Relaxed crystal structures

MgGa3 (Pm-3m), relaxed in r2SCAN:
{"group": "Pm-3m", "cell": {"a": 4.141}, "sites": [["Mg", "1a", 0, 0, 0], ["Ga", "3c", 0, 0.5, 0.5]]}

MgCu3 (Pm-3m), relaxed in r2SCAN:
{"group": "Pm-3m", "cell": {"a": 3.723}, "sites": [["Mg", "1a", 0, 0, 0], ["Cu", "3c", 0, 0.5, 0.5]]}

MgAu3 (Pm-3m), relaxed in r2SCAN:
{"group": "Pm-3m", "cell": {"a": 4.103}, "sites": [["Mg", "1a", 0, 0, 0], ["Au", "3c", 0, 0.5, 0.5]]}

MgZn3 (Pm-3m), relaxed in r2SCAN:
{"group": "Pm-3m", "cell": {"a": 3.973}, "sites": [["Mg", "1a", 0, 0, 0], ["Zn", "3c", 0, 0.5, 0.5]]}

MgZn3 (Pm-3m), relaxed in PBEsol:
{"group": "Pm-3m", "cell": {"a": 3.961}, "sites": [["Mg", "1a", 0, 0, 0], ["Zn", "3c", 0, 0.5, 0.5]]}

MgAl3 (Pm-3m), relaxed in r2SCAN:
{"group": "Pm-3m", "cell": {"a": 4.098}, "sites": [["Mg", "1a", 0, 0, 0], ["Al", "3c", 0, 0.5, 0.5]]}

MgSn3 (Pm-3m), relaxed in r2SCAN:
{"group": "Pm-3m", "cell": {"a": 4.673}, "sites": [["Mg", "1a", 0, 0, 0], ["Sn", "3c", 0, 0.5, 0.5]]}

MgHg3 (Pm-3m), relaxed in r2SCAN:
{"group": "Pm-3m", "cell": {"a": 4.464}, "sites": [["Mg", "1a", 0, 0, 0], ["Hg", "3c", 0, 0.5, 0.5]]}

MgBe3 (Pm-3m), relaxed in PBEsol:
{"group": "Pm-3m", "cell": {"a": 3.557}, "sites": [["Mg", "1a", 0, 0, 0], ["Be", "3c", 0, 0.5, 0.5]]}
